Relaxed crystal structures

ZrCr2 (Fd-3m), relaxed in PBEsol:
{"group": "Fd-3m", "origin": 2, "cell": {"a": 7.05}, "sites": [["Zr", "8a", 0.125, 0.125, 0.125], ["Cr", "16d", 0.5, 0.5, 0.5]]}

ZrAg2 (P6/mmm), relaxed in r2SCAN:
{"group": "P6/mmm", "cell": {"a": 4.762, "c": 2.844}, "sites": [["Zr", "1a", 0, 0, 0], ["Ag", "2d", "1/3", "2/3", 0.5]]}

ZrCd2 (I4/mmm), relaxed in PBEsol:
{"group": "I4/mmm", "cell": {"a": 3.108, "c": 12.689}, "sites": [["Zr", "2a", 0, 0, 0], ["Cd", "4e", 0, 0, 0.3311]]}

ZrTi2 (Cmcm), relaxed in r2SCAN:
{"group": "Cmcm", "cell": {"a": 9.388, "b": 5.192, "c": 4.801}, "sites": [["Zr", "4c", 0, 0.3018, 0.25], ["Ti", "8g", 0.3221, 0.3292, 0.25]]}

ZrTi2 (C2/m), relaxed in r2SCAN:
{"group": "C2/m", "cell": {"a": 11.013, "b": 3.071, "c": 7.074, "beta": 103.74}, "sites": [["Ti", "4i", 0.1476, 0, 0.0296], ["Ti", "4i", 0.202, 0, 0.6437], ["Zr", "4i", 0.4795, 0, 0.7066]]}
